Relaxed point defects in SrSi7P10 (P1)

Each is one defect in a periodic cell, named by the atoms that it adds and removes. Nearby atoms may have rearranged, and its site needn't be the most stable one. Unless it was free, the lattice is the bulk crystal's, which may come from another functional.

One interstitial Si atom (P30Si22Sr3, charge +4), loosely relaxed in r2SCAN:
55
Lattice="-2.7665 -5.0131 -7.5843 -7.4806 -2.8025 7.5973 -8.3048 7.8084 0.0024" pbc="T T T"
Si -5.859 -2.487 -6.325
P -7.999 -2.278 -5.691
P -4.78 -3.964 -4.942
Si -8.155 1.964 -4.786
Si -11.14 0.195 -4.198
Si -4.825 0.211 -4.217
P -10.28 2.26 -4.104
Si -7.926 -1.348 -3.675
P -6.915 0.619 -3.391
P -13.193 0.499 -3.335
Si -4.957 -3.017 -2.928
Si -11.04 -3.192 -2.821
P -10.009 -1.154 -2.761
P -3.794 -1.125 -2.727
Si -7.856 -4.569 -2.061
P -6.943 -2.511 -2.05
Si -10.249 2.935 -1.966
P -9.206 5.016 -2.004
P -10.035 -4.628 -1.354
P -6.077 3.269 -1.362
P -12.587 3.361 -1.242
P -14.599 2.126 -0.784
P -3.069 1.516 -0.682
P -9.022 1.597 -0.652
Si -10.313 -0.269 -0.625
Sr -0.358 -0.086 -0.046
Sr -5.942 0.103 0.037
Sr -13.199 -0.425 0.193
Si -10.107 -3.544 0.638
P -3.169 -1.394 0.596
Si -6.165 4.349 0.645
P -8.975 -1.599 0.688
P -15.98 -1.302 0.686
Si -12.276 4.394 0.797
P -12.288 -3.279 1.238
P -8.344 4.459 1.273
P -6.096 -3.09 1.401
Si -9.335 2.443 1.418
Si -15.287 2.675 1.365
P -9.208 -5.248 1.788
P -11.514 2.583 1.917
Si -3.156 -0.906 2.732
P -8.106 0.999 2.672
P -14.411 1.059 2.736
Si -9.303 -0.922 2.817
P -11.429 -0.526 3.397
P -5.236 -0.497 3.482
Si -6.12 -2.562 3.556
Si -9.263 -4.377 3.903
Si -11.437 3.5 3.984
P -8.257 -2.379 4.249
Si -14.558 1.879 4.808
P -13.455 3.851 5.006
P -10.348 2.276 5.549
Si -11.384 0.249 5.58

One interstitial Si atom (P30Si22Sr3, charge +5, atomic moments summing to 0.5 μB), loosely relaxed in r2SCAN:
55
Lattice="-2.7665 -5.0131 -7.5843 -7.4806 -2.8025 7.5973 -8.3048 7.8084 0.0024" pbc="T T T"
Si -5.87 -2.499 -6.327
P -8.01 -2.275 -5.693
P -4.784 -3.96 -4.939
Si -8.141 1.965 -4.787
Si -11.159 0.21 -4.217
Si -4.83 0.21 -4.205
P -10.282 2.261 -4.136
Si -7.909 -1.353 -3.678
P -6.92 0.622 -3.376
P -13.195 0.501 -3.322
Si -4.971 -2.998 -2.936
Si -11.052 -3.217 -2.82
P -10.021 -1.171 -2.804
P -3.799 -1.117 -2.715
Si -7.844 -4.581 -2.064
P -6.955 -2.512 -2.038
Si -10.294 2.954 -2.011
P -9.225 5.016 -2.003
P -10.031 -4.655 -1.369
P -6.087 3.275 -1.357
P -12.598 3.395 -1.244
P -14.566 2.114 -0.787
Si -10.093 -0.3 -0.679
P -3.065 1.511 -0.689
P -9.041 1.658 -0.657
Sr -0.339 -0.083 -0.041
Sr -5.9 0.12 0.03
Sr -13.109 -0.441 0.213
Si -10.144 -3.615 0.633
P -3.15 -1.388 0.606
Si -6.153 4.369 0.642
P -9.017 -1.658 0.731
P -15.932 -1.288 0.678
Si -12.296 4.423 0.8
P -12.301 -3.293 1.252
P -8.343 4.47 1.263
P -6.131 -3.089 1.402
Si -9.352 2.465 1.438
Si -15.286 2.657 1.363
P -9.207 -5.277 1.797
P -11.537 2.606 1.921
Si -3.161 -0.898 2.741
P -8.108 1.002 2.662
P -14.398 1.059 2.742
Si -9.312 -0.91 2.856
P -11.446 -0.52 3.391
P -5.244 -0.495 3.478
Si -6.132 -2.558 3.56
Si -9.278 -4.378 3.903
Si -11.454 3.505 3.999
P -8.266 -2.382 4.258
Si -14.571 1.88 4.81
P -13.474 3.857 5.015
P -10.355 2.27 5.549
Si -11.392 0.243 5.584

One interstitial Si atom (P30Si22Sr3, charge +3, atomic moments summing to 0.5 μB), loosely relaxed in r2SCAN:
55
Lattice="-2.7665 -5.0131 -7.5843 -7.4806 -2.8025 7.5973 -8.3048 7.8084 0.0024" pbc="T T T"
Si -5.834 -2.467 -6.302
P -7.987 -2.343 -5.684
P -4.76 -3.979 -4.942
Si -8.09 1.898 -4.817
Si -4.836 0.211 -4.194
Si -11.089 0.257 -4.175
P -10.175 2.294 -4.098
Si -7.872 -1.458 -3.639
P -6.92 0.544 -3.365
P -13.167 0.481 -3.342
Si -4.87 -3.121 -2.873
Si -11.136 -3.089 -2.782
P -9.979 -1.126 -2.752
P -3.884 -1.112 -2.654
Si -8.001 -4.705 -2.024
P -6.926 -2.696 -2.027
Si -10.124 3.112 -1.99
P -9.077 5.13 -1.99
P -10.163 -4.511 -1.37
P -6.095 3.289 -1.381
P -12.29 3.234 -1.349
P -3.04 1.536 -0.663
P -8.911 1.699 -0.651
Si -10.079 -0.211 -0.631
P -15.655 1.538 -0.639
Sr -13.173 -0.014 -0.071
Sr -10.331 -7.711 0.016
Sr -5.833 0.02 -0.005
P -3.113 -1.464 0.637
Si -10.169 -3.53 0.674
P -15.771 -1.393 0.656
Si -12.268 4.321 0.66
Si -6.119 4.323 0.663
P -8.986 -1.596 0.759
P -12.34 -3.195 1.238
P -6.154 -3.284 1.266
Si -15.526 2.521 1.326
P -8.295 4.516 1.299
Si -9.304 2.509 1.425
P -11.493 2.567 1.872
P -9.351 -5.148 1.986
P -14.418 1.031 2.675
P -8.128 1.069 2.73
Si -3.163 -0.906 2.754
Si -9.299 -0.861 2.881
Si -6.141 -2.612 3.411
P -11.443 -0.513 3.434
P -5.275 -0.535 3.421
Si -11.436 3.51 3.921
Si -9.313 -4.24 4.038
P -8.208 -2.293 4.286
Si -14.514 1.911 4.732
P -13.443 3.871 4.907
Si -11.388 0.268 5.611
P -10.426 2.349 5.564

P in place of one Sr atom (P31Si21Sr2, charge +1), loosely relaxed in r2SCAN:
54
Lattice="-2.7665 -5.0131 -7.5843 -7.4806 -2.8025 7.5973 -8.3048 7.8084 0.0024" pbc="T T T"
Si -5.859 -2.557 -6.332
P -8.008 -2.366 -5.673
P -4.768 -4.023 -4.95
Si -8.083 1.925 -4.751
Si -4.862 0.149 -4.223
Si -11.045 0.187 -4.218
P -10.195 2.276 -4.141
Si -8.03 -1.5 -3.596
P -13.123 0.519 -3.374
P -6.949 0.47 -3.39
Si -11.077 -3.146 -2.86
Si -4.945 -3.147 -2.901
P -3.911 -1.162 -2.691
P -10.078 -1.14 -2.691
Si -8.053 -4.762 -2.016
P -6.985 -2.742 -2.007
Si -10.121 3.051 -1.969
P -9.172 5.136 -1.94
P -10.205 -4.606 -1.357
P -12.318 3.258 -1.372
P -6.115 3.269 -1.383
P -3.136 1.477 -0.708
P -16.695 -0.232 -0.594
P -15.259 1.527 -0.641
P -9.267 1.512 -0.632
Sr -12.062 0.01 0.003
Sr -6.177 0.088 -0.006
P -9.341 -1.487 0.63
P -3.296 -1.422 0.572
Si -10.151 -3.533 0.67
P -15.314 -1.525 0.664
Si -12.312 4.334 0.661
Si -6.139 4.267 0.651
P -12.343 -3.32 1.232
P -8.313 4.569 1.215
P -6.19 -3.368 1.297
Si -9.273 2.509 1.322
Si -15.551 2.445 1.436
P -11.441 2.668 1.924
P -9.401 -5.243 1.958
Si -3.17 -0.932 2.694
P -8.199 0.993 2.658
Si -9.361 -0.955 2.754
P -14.359 1.036 2.754
Si -6.265 -2.571 3.4
P -11.478 -0.572 3.426
P -5.271 -0.564 3.44
Si -9.322 -4.277 4.003
Si -11.349 3.546 3.988
P -8.304 -2.281 4.295
Si -14.629 1.889 4.835
P -13.486 3.884 4.893
Si -11.421 0.236 5.595
P -10.376 2.282 5.559

P in place of one Sr atom (P31Si21Sr2, charge +3), loosely relaxed in r2SCAN:
54
Lattice="-2.7665 -5.0131 -7.5843 -7.4806 -2.8025 7.5973 -8.3048 7.8084 0.0024" pbc="T T T"
Si -5.668 -2.454 -6.264
P -4.731 -3.997 -4.868
Si -8.089 1.873 -4.78
Si -11.04 0.189 -4.251
P -10.189 2.269 -4.17
Si -4.865 0.186 -4.078
Si -8.006 -1.632 -3.709
P -7.006 0.381 -3.399
P -13.107 0.581 -3.374
Si -11.173 -3.06 -2.914
Si -4.995 -3.176 -2.814
P -10.013 -1.159 -2.756
P -3.925 -1.174 -2.584
Si -8.195 -4.948 -2.023
P -7.132 -2.865 -2.013
Si -10.103 3.028 -1.99
P -9.095 5.073 -1.935
P -5.993 3.142 -1.371
P -10.495 -4.515 -1.25
P -12.292 3.251 -1.341
P -16.753 -0.323 -0.597
P -15.364 1.442 -0.637
P -9.286 1.491 -0.633
Sr -6.498 -0.152 -0.013
Sr -12.147 0.122 0.046
P -15.309 -1.573 0.626
P -9.398 -1.436 0.572
P -3.409 -1.317 0.593
Si -6.121 4.215 0.622
Si -12.318 4.383 0.647
Si -10.194 -3.462 0.797
P -8.295 4.543 1.185
P -6.213 -3.418 1.263
Si -9.288 2.52 1.304
P -12.34 -3.169 1.364
Si -15.59 2.396 1.437
P -5.146 2.534 1.755
P -11.449 2.735 1.926
P -9.433 -5.217 2.005
Si -9.374 -0.95 2.711
Si -3.172 -0.883 2.722
P -14.336 0.975 2.692
P -8.231 1.005 2.658
Si -6.291 -2.626 3.361
P -5.338 -0.602 3.412
P -11.45 -0.549 3.483
Si -11.383 3.638 3.968
Si -9.33 -4.296 4.077
P -8.317 -2.271 4.252
Si -14.543 1.777 4.802
P -13.516 3.844 4.881
Si -11.262 0.347 5.562
P -10.395 2.433 5.56
P -9.666 -0.863 6.779

P in place of one Sr atom (P31Si21Sr2, charge -1), loosely relaxed in r2SCAN:
54
Lattice="-2.7665 -5.0131 -7.5843 -7.4806 -2.8025 7.5973 -8.3048 7.8084 0.0024" pbc="T T T"
Si -5.867 -2.546 -6.314
P -8.013 -2.34 -5.666
P -4.756 -4.007 -4.943
Si -8.052 1.94 -4.757
Si -11.036 0.186 -4.214
Si -4.873 0.154 -4.194
P -10.179 2.268 -4.124
Si -8.007 -1.489 -3.583
P -13.122 0.475 -3.383
P -6.939 0.467 -3.314
Si -11.067 -3.155 -2.874
Si -4.929 -3.129 -2.897
P -10.068 -1.151 -2.701
P -3.889 -1.15 -2.681
Si -8.027 -4.795 -1.969
P -6.976 -2.739 -2.01
Si -10.102 3.069 -1.981
P -9.121 5.128 -1.993
P -12.306 3.272 -1.377
P -6.113 3.294 -1.388
P -10.193 -4.591 -1.345
P -9.253 1.524 -0.664
P -3.139 1.491 -0.691
P -15.339 1.508 -0.523
Sr -6.158 0.043 -0.012
Sr -12.186 0.056 -0.024
P -16.849 0.114 0.328
P -9.41 -1.432 0.607
P -3.241 -1.414 0.604
Si -6.115 4.314 0.639
Si -10.16 -3.499 0.68
P -15.359 -1.463 0.7
Si -12.312 4.355 0.655
P -8.294 4.569 1.217
P -12.357 -3.305 1.25
P -6.182 -3.265 1.284
Si -9.264 2.52 1.288
Si -15.507 2.519 1.445
P -11.424 2.655 1.869
P -9.369 -5.162 1.979
P -8.2 0.994 2.634
Si -9.352 -0.956 2.746
Si -3.16 -0.925 2.728
P -14.351 1.055 2.742
Si -6.177 -2.602 3.43
P -11.468 -0.575 3.445
P -5.257 -0.558 3.472
Si -11.41 3.514 3.93
Si -9.295 -4.232 4.013
P -8.253 -2.256 4.279
Si -14.543 1.946 4.788
P -13.421 3.888 4.899
P -10.374 2.285 5.512
Si -11.421 0.249 5.61

P in place of one Sr atom (P31Si21Sr2, charge -3), loosely relaxed in r2SCAN:
54
Lattice="-2.7665 -5.0131 -7.5843 -7.4806 -2.8025 7.5973 -8.3048 7.8084 0.0024" pbc="T T T"
Si -5.611 -2.56 -6.33
P -7.828 -2.382 -5.673
P -4.728 -4.054 -4.82
Si -8.022 1.842 -4.798
Si -10.996 0.228 -4.291
Si -4.854 0.17 -4.192
P -10.142 2.332 -4.206
Si -7.969 -1.518 -3.598
P -13.076 0.439 -3.413
P -6.914 0.454 -3.296
Si -10.946 -3.149 -2.888
Si -5.002 -3.164 -2.801
P -10.042 -1.11 -2.79
P -3.903 -1.189 -2.696
Si -10.069 3.065 -2.024
P -9.081 5.094 -2
Si -7.997 -4.875 -1.857
P -7.055 -2.754 -1.941
P -12.242 3.261 -1.364
P -6.034 3.28 -1.364
P -10.205 -4.743 -1.2
P -3.159 1.447 -0.685
P -9.252 1.507 -0.7
P -15.252 1.457 -0.603
Sr -12.295 0.029 -0.1
Sr -6.148 0.138 0.033
P -9.373 -1.338 0.544
P -10.428 -6.376 0.555
Si -10.138 -3.398 0.645
P -3.276 -1.437 0.649
P -15.395 -1.485 0.693
Si -12.282 4.301 0.674
Si -5.984 4.308 0.686
P -12.311 -3.217 1.245
P -8.207 4.503 1.176
P -6.152 -3.371 1.295
Si -15.395 2.376 1.349
Si -9.233 2.489 1.271
P -9.277 -5.121 1.846
P -11.39 2.615 1.886
P -8.164 0.99 2.607
Si -9.32 -0.95 2.694
Si -3.173 -0.947 2.777
P -14.311 0.963 2.75
Si -6.144 -2.673 3.437
P -11.41 -0.582 3.463
P -5.267 -0.597 3.542
Si -9.325 -4.352 4.011
Si -11.366 3.471 3.957
P -8.272 -2.355 4.171
Si -14.495 1.901 4.783
P -13.396 3.846 4.936
P -10.273 2.26 5.49
Si -11.35 0.242 5.62

P in place of one Sr atom (P31Si21Sr2, charge +2, atomic moments summing to 0.5 μB), loosely relaxed in r2SCAN:
54
Lattice="-2.7665 -5.0131 -7.5843 -7.4806 -2.8025 7.5973 -8.3048 7.8084 0.0024" pbc="T T T"
Si -5.81 -2.52 -6.273
P -8.008 -2.446 -5.748
P -4.744 -4.008 -4.912
Si -8.082 1.899 -4.769
Si -11.04 0.187 -4.227
Si -4.86 0.162 -4.174
P -10.187 2.271 -4.152
Si -8.021 -1.562 -3.661
P -6.973 0.424 -3.403
P -13.111 0.558 -3.368
Si -11.095 -3.129 -2.87
Si -4.946 -3.142 -2.862
P -10.043 -1.154 -2.723
P -3.9 -1.147 -2.647
Si -8.093 -4.812 -2.011
P -7.025 -2.775 -2.022
Si -10.116 3.045 -1.979
P -9.125 5.106 -1.943
P -6.077 3.197 -1.374
P -12.309 3.264 -1.352
P -10.276 -4.601 -1.334
P -2.668 1.701 -0.753
P -16.714 -0.265 -0.596
P -15.287 1.503 -0.639
P -9.293 1.503 -0.629
Sr -6.483 -0.139 0.025
Sr -12.128 0.086 0.059
P -15.309 -1.553 0.645
P -9.402 -1.473 0.613
P -3.354 -1.333 0.573
Si -6.137 4.242 0.639
Si -12.308 4.389 0.648
Si -10.169 -3.533 0.7
P -8.308 4.562 1.203
P -6.194 -3.374 1.283
P -12.343 -3.272 1.277
Si -9.286 2.519 1.316
Si -15.559 2.435 1.433
P -11.448 2.726 1.924
P -9.406 -5.246 1.972
Si -9.372 -0.954 2.742
Si -3.169 -0.902 2.711
P -14.347 1.008 2.721
P -8.227 1 2.658
Si -6.26 -2.588 3.389
P -11.475 -0.56 3.439
P -5.287 -0.573 3.445
Si -9.314 -4.29 4.024
Si -11.351 3.593 3.986
P -8.301 -2.284 4.268
Si -14.579 1.836 4.815
P -13.487 3.866 4.892
Si -11.374 0.292 5.571
P -10.371 2.339 5.559

P in place of one Sr atom (P31Si21Sr2, charge -2, atomic moments summing to 0.4 μB), loosely relaxed in r2SCAN:
54
Lattice="-2.7665 -5.0131 -7.5843 -7.4806 -2.8025 7.5973 -8.3048 7.8084 0.0024" pbc="T T T"
Si -5.466 -2.589 -6.405
P -7.756 -2.37 -5.721
P -4.725 -4.092 -4.823
Si -8.025 1.828 -4.815
Si -10.999 0.184 -4.251
Si -4.845 0.159 -4.203
P -10.128 2.266 -4.143
Si -7.942 -1.524 -3.655
P -13.077 0.425 -3.366
P -6.904 0.455 -3.32
Si -11.001 -3.129 -2.882
Si -4.962 -3.18 -2.804
P -3.904 -1.192 -2.682
P -10 -1.136 -2.745
P -7.022 -2.741 -1.991
Si -10.063 3.032 -1.984
P -9.088 5.081 -2.006
Si -7.975 -4.84 -1.914
P -12.243 3.234 -1.35
P -6.053 3.289 -1.383
P -10.171 -4.578 -1.282
P -3.175 1.419 -0.743
P -15.299 1.469 -0.654
P -9.236 1.491 -0.656
Sr -12.351 0.029 0.022
Sr -6.101 0.153 0.038
Si -10.123 -3.333 0.641
P -9.326 -1.31 0.561
P -10.594 -6.337 0.679
P -15.442 -1.462 0.669
P -3.271 -1.468 0.653
Si -12.295 4.281 0.679
Si -5.973 4.308 0.677
P -12.294 -3.203 1.229
P -8.199 4.492 1.204
P -6.174 -3.374 1.279
Si -15.43 2.374 1.307
Si -9.226 2.486 1.299
P -9.302 -5.079 1.852
P -11.388 2.618 1.909
P -8.148 0.984 2.647
Si -9.31 -0.952 2.718
P -14.348 0.963 2.714
Si -3.155 -0.992 2.783
Si -6.15 -2.678 3.42
P -11.415 -0.586 3.434
P -5.256 -0.605 3.501
Si -9.332 -4.333 4.038
Si -11.394 3.482 3.974
P -8.255 -2.353 4.197
Si -14.509 1.904 4.755
P -13.419 3.853 4.944
P -10.314 2.26 5.514
Si -11.377 0.227 5.591

Sr in place of one P atom (P29Si21Sr4, charge +1), relaxed in r2SCAN:
54
Lattice="-2.7665 -5.0131 -7.5843 -7.4806 -2.8025 7.5973 -8.3048 7.8084 0.0024" pbc="T T T"
Si -5.836 -2.518 -6.282
P -8.01 -2.39 -5.759
P -4.733 -3.998 -4.908
Si -8.127 1.9 -4.894
Si -11.049 0.187 -4.214
Si -4.8 0.179 -4.196
P -10.164 2.253 -4.044
Si -8.01 -1.543 -3.708
P -6.941 0.448 -3.556
P -13.092 0.405 -3.284
Si -4.892 -3.093 -2.86
Si -11.14 -3.212 -2.779
P -10.072 -1.23 -2.796
P -3.853 -1.116 -2.651
P -6.963 -2.652 -2.063
P -9.07 5.255 -2.061
Si -7.957 -4.717 -1.955
Si -10.111 3.268 -1.898
P -6.194 3.238 -1.378
P -12.289 3.292 -1.372
P -10.123 -4.553 -1.293
Sr -8.679 0.838 -1.227
P -15.468 1.528 -0.629
P -3.028 1.495 -0.646
Sr -10.23 -7.751 0.01
Sr -12.776 -0.148 0.091
Sr -5.555 -0.157 0.308
P -15.656 -1.411 0.577
Si -6.148 4.33 0.638
Si -10.14 -3.427 0.663
P -2.974 -1.556 0.738
P -9.475 -1.32 0.662
Si -12.228 4.261 0.693
Si -9.19 2.458 1.232
P -8.3 4.554 1.239
P -12.323 -3.273 1.264
P -6.11 -3.268 1.264
Si -15.487 2.538 1.315
P -11.375 2.543 1.861
P -9.314 -5.065 1.951
P -14.421 1.022 2.655
P -8.15 1.054 2.741
Si -3.078 -0.964 2.847
Si -9.331 -0.82 2.801
Si -6.137 -2.606 3.413
P -5.19 -0.563 3.486
P -11.467 -0.538 3.48
Si -11.4 3.463 3.912
Si -9.272 -4.154 3.99
P -8.215 -2.191 4.229
Si -14.53 1.916 4.711
P -13.427 3.852 4.885
Si -11.457 0.19 5.643
P -10.451 2.258 5.578

Sr in place of one P atom (P29Si21Sr4, charge +3), relaxed in r2SCAN:
54
Lattice="-2.7665 -5.0131 -7.5843 -7.4806 -2.8025 7.5973 -8.3048 7.8084 0.0024" pbc="T T T"
Si -5.818 -2.56 -6.287
P -7.993 -2.409 -5.756
P -4.699 -4.055 -4.921
Si -8.064 1.937 -4.798
Si -4.782 0.152 -4.207
Si -11.035 0.226 -4.108
Si -7.951 -1.55 -3.718
P -10.023 2.223 -3.683
P -6.904 0.44 -3.509
P -13.107 0.427 -3.244
Si -4.861 -3.133 -2.879
P -10.012 -1.247 -2.8
P -3.842 -1.15 -2.652
P -6.925 -2.676 -2.065
Si -7.949 -4.724 -1.989
P -9.031 5.272 -2.002
Si -10.13 3.325 -1.65
P -10.148 -4.581 -1.465
P -6.14 3.261 -1.351
P -12.32 3.258 -1.29
Sr -8.534 0.717 -1.065
P -2.955 1.489 -0.667
P -15.46 1.536 -0.648
Sr -12.817 -0.214 0.08
Sr -5.396 -0.172 0.24
Si -10.226 -3.512 0.572
P -9.568 -1.412 0.602
P -15.715 -1.357 0.674
Si -12.357 4.295 0.734
Si -6.095 4.342 0.675
P -2.926 -1.634 0.753
Si -9.422 2.806 1.217
P -12.37 -3.308 1.252
P -6.217 -3.229 1.267
Si -15.516 2.536 1.3
P -8.252 4.751 1.265
P -9.353 -5.128 1.896
P -11.52 2.561 1.898
P -8.224 1.105 2.416
Si -9.382 -0.853 2.707
P -14.405 1.065 2.674
Si -3.086 -0.982 2.843
Si -6.159 -2.604 3.415
P -11.482 -0.551 3.457
P -5.205 -0.564 3.462
Si -9.298 -4.213 3.96
Si -11.416 3.485 3.967
P -8.253 -2.221 4.182
Si -8.347 1.826 4.599
Si -14.497 1.92 4.739
P -13.44 3.879 4.919
P -10.382 2.223 5.511
Si -11.408 0.167 5.624
Sr -7.46 -2.664 7.445

Sr in place of one P atom (P29Si21Sr4, charge +5), relaxed in r2SCAN:
54
Lattice="-2.7665 -5.0131 -7.5843 -7.4806 -2.8025 7.5973 -8.3048 7.8084 0.0024" pbc="T T T"
Si -5.877 -2.516 -6.301
P -4.692 -3.996 -4.916
Si -8.14 1.95 -4.854
Si -5.702 -6.007 -4.605
Si -4.803 0.178 -4.206
Si -11.132 0.244 -3.968
Si -7.981 -1.539 -3.784
P -10.09 2.231 -3.73
P -6.954 0.458 -3.588
P -13.151 0.414 -3.039
Si -4.855 -3.089 -2.867
P -10.01 -1.252 -2.804
P -3.825 -1.123 -2.656
Si -7.909 -4.688 -2.058
P -6.932 -2.628 -2.107
P -9.03 5.243 -1.993
Si -10.141 3.287 -1.716
P -10.11 -4.551 -1.489
P -6.202 3.257 -1.388
P -12.312 3.26 -1.305
Sr -8.463 0.697 -1.054
P -2.906 1.531 -0.664
P -15.434 1.569 -0.7
Sr -10.171 -7.451 -0.285
Sr -12.833 -0.265 0.158
Sr -5.132 -0.279 0.182
Si -10.213 -3.498 0.573
P -9.622 -1.385 0.602
P -15.885 -1.284 0.607
Si -6.188 4.426 0.56
Si -12.245 4.169 0.757
P -10.652 5.868 0.942
P -6.108 -3.16 1.211
Si -15.471 2.58 1.236
P -12.367 -3.303 1.26
Si -9.53 2.597 1.311
P -8.657 4.696 1.414
P -5.354 2.648 1.745
P -9.29 -5.083 1.893
P -11.61 2.447 2.01
P -8.206 1.069 2.479
P -14.444 1.057 2.628
Si -9.398 -0.861 2.716
Si -6.13 -2.588 3.374
P -5.127 -0.565 3.359
P -11.498 -0.533 3.466
Si -9.268 -4.198 3.977
Si -11.452 3.473 4.044
P -8.222 -2.2 4.154
Si -8.377 1.831 4.626
Si -14.523 1.911 4.688
P -13.495 3.886 4.913
Si -11.43 0.169 5.632
P -10.401 2.214 5.572

Sr in place of one P atom (P29Si21Sr4, charge -1), loosely relaxed in r2SCAN:
54
Lattice="-2.7665 -5.0131 -7.5843 -7.4806 -2.8025 7.5973 -8.3048 7.8084 0.0024" pbc="T T T"
Si -5.804 -2.387 -6.123
P -7.987 -2.296 -5.636
Si -8.006 1.883 -4.869
P -4.749 -3.865 -4.73
Si -5.9 -5.824 -4.604
Si -11.016 0.164 -4.273
P -10.124 2.207 -4.137
Si -4.757 0.207 -4.007
Si -7.943 -1.432 -3.569
P -6.915 0.553 -3.382
P -13.039 0.511 -3.289
Si -11.018 -3.103 -2.871
Si -4.862 -2.937 -2.673
P -10.015 -1.105 -2.727
P -8.968 4.873 -2.569
P -3.916 -0.991 -2.378
Si -10.028 3.023 -1.995
P -6.973 -2.65 -1.936
Si -7.976 -4.683 -1.794
P -10.139 -4.433 -1.293
P -5.93 3.228 -1.311
P -12.179 3.358 -1.301
Sr -1.212 -0.837 -0.849
P -9.26 1.461 -0.659
P -2.881 1.626 -0.469
P -15.399 1.656 -0.425
Sr -6.199 0.056 -0.142
Sr -12.366 0.101 0.018
P -15.691 -1.333 0.58
P -9.486 -1.256 0.566
Si -12.203 4.338 0.748
Si -6.072 4.381 0.655
Si -9.997 -3.398 0.789
P -3.429 -1.325 0.88
Sr -9.786 -6.522 0.995
P -8.3 4.503 1.16
P -6.041 -3.238 1.309
Si -9.25 2.448 1.294
P -12.228 -3.201 1.422
Si -15.361 2.6 1.599
P -11.37 2.667 1.984
P -14.158 0.906 2.619
Si -9.287 -0.918 2.712
P -8.112 1.012 2.655
Si -8.932 -4.597 3.023
Si -6.047 -2.595 3.449
P -11.319 -0.531 3.598
P -5.225 -0.507 3.68
P -8.238 -2.577 3.914
Si -11.347 3.551 4.047
Si -14.301 1.754 4.699
P -13.398 3.818 4.943
P -10.269 2.352 5.618
Si -11.223 0.278 5.723

Sr in place of one P atom (P29Si21Sr4, charge +2, atomic moments summing to 0.4 μB), relaxed in r2SCAN:
54
Lattice="-2.7665 -5.0131 -7.5843 -7.4806 -2.8025 7.5973 -8.3048 7.8084 0.0024" pbc="T T T"
Si -5.827 -2.535 -6.286
P -8.001 -2.399 -5.759
P -4.717 -4.023 -4.918
Si -8.1 1.915 -4.855
Si -11.044 0.2 -4.165
Si -4.792 0.166 -4.201
P -10.1 2.236 -3.885
Si -7.981 -1.548 -3.712
P -6.926 0.444 -3.536
P -13.099 0.417 -3.264
Si -11.122 -3.203 -2.871
Si -4.875 -3.112 -2.872
P -10.041 -1.237 -2.794
P -3.848 -1.131 -2.651
P -6.942 -2.665 -2.064
Si -7.95 -4.722 -1.97
P -9.053 5.264 -2.037
Si -10.124 3.297 -1.802
P -10.131 -4.566 -1.367
P -6.17 3.249 -1.367
P -12.302 3.275 -1.335
Sr -8.618 0.8 -1.149
P -2.996 1.493 -0.657
P -15.462 1.529 -0.638
Sr -10.233 -7.704 -0.08
Sr -12.798 -0.186 0.086
Sr -5.477 -0.172 0.273
Si -10.176 -3.463 0.621
P -15.69 -1.388 0.616
P -9.509 -1.36 0.638
P -2.947 -1.586 0.744
Si -12.282 4.281 0.711
Si -6.127 4.333 0.655
P -12.342 -3.287 1.258
P -6.154 -3.253 1.265
Si -15.5 2.535 1.307
Si -9.308 2.616 1.257
P -8.283 4.639 1.251
P -9.332 -5.093 1.924
P -11.454 2.555 1.887
P -8.182 1.073 2.602
P -14.414 1.039 2.663
Si -3.08 -0.971 2.844
Si -9.354 -0.836 2.763
Si -6.144 -2.606 3.413
P -5.195 -0.563 3.476
P -11.474 -0.544 3.469
Si -11.41 3.476 3.946
Si -9.285 -4.18 3.973
P -8.23 -2.207 4.206
Si -14.516 1.917 4.721
P -13.438 3.865 4.905
P -10.418 2.24 5.549
Si -11.436 0.179 5.634

Si in place of one Sr atom (P30Si22Sr2, charge +2), loosely relaxed in r2SCAN:
54
Lattice="-2.7665 -5.0131 -7.5843 -7.4806 -2.8025 7.5973 -8.3048 7.8084 0.0024" pbc="T T T"
Si -5.666 -2.454 -6.275
P -4.722 -3.998 -4.88
Si -8.072 1.846 -4.778
Si -11.042 0.18 -4.255
P -10.175 2.256 -4.164
Si -4.86 0.187 -4.079
Si -7.985 -1.624 -3.724
P -6.988 0.378 -3.363
P -13.112 0.561 -3.381
Si -11.165 -3.075 -2.908
Si -4.979 -3.167 -2.825
P -10.001 -1.173 -2.774
P -3.909 -1.17 -2.591
Si -8.167 -4.915 -1.985
P -7.111 -2.837 -2.028
Si -10.108 3.033 -1.994
P -9.07 5.065 -1.948
P -5.982 3.156 -1.375
P -12.296 3.251 -1.347
P -10.518 -4.547 -1.242
P -15.383 1.494 -0.615
P -9.294 1.485 -0.643
Si -16.944 -0.274 -0.509
Sr -6.515 -0.173 -0.022
Sr -12.234 0.114 0.05
P -9.426 -1.431 0.569
P -3.395 -1.315 0.595
Si -6.09 4.217 0.632
Si -12.316 4.385 0.643
P -15.349 -1.579 0.667
Si -10.198 -3.471 0.794
P -8.275 4.523 1.182
P -6.207 -3.371 1.252
Si -9.29 2.513 1.294
P -12.341 -3.168 1.361
Si -15.56 2.437 1.419
P -5.142 2.506 1.752
P -11.447 2.726 1.91
P -9.406 -5.213 2.001
Si -9.375 -0.948 2.708
Si -3.172 -0.882 2.728
P -14.355 0.969 2.684
P -8.232 1.005 2.651
Si -6.245 -2.636 3.369
P -5.322 -0.593 3.454
P -11.451 -0.548 3.481
Si -11.413 3.624 3.954
Si -9.313 -4.296 4.072
P -8.297 -2.272 4.224
Si -14.509 1.8 4.776
P -13.508 3.848 4.896
P -10.395 2.429 5.543
Si -11.253 0.343 5.566
P -9.686 -0.911 6.773
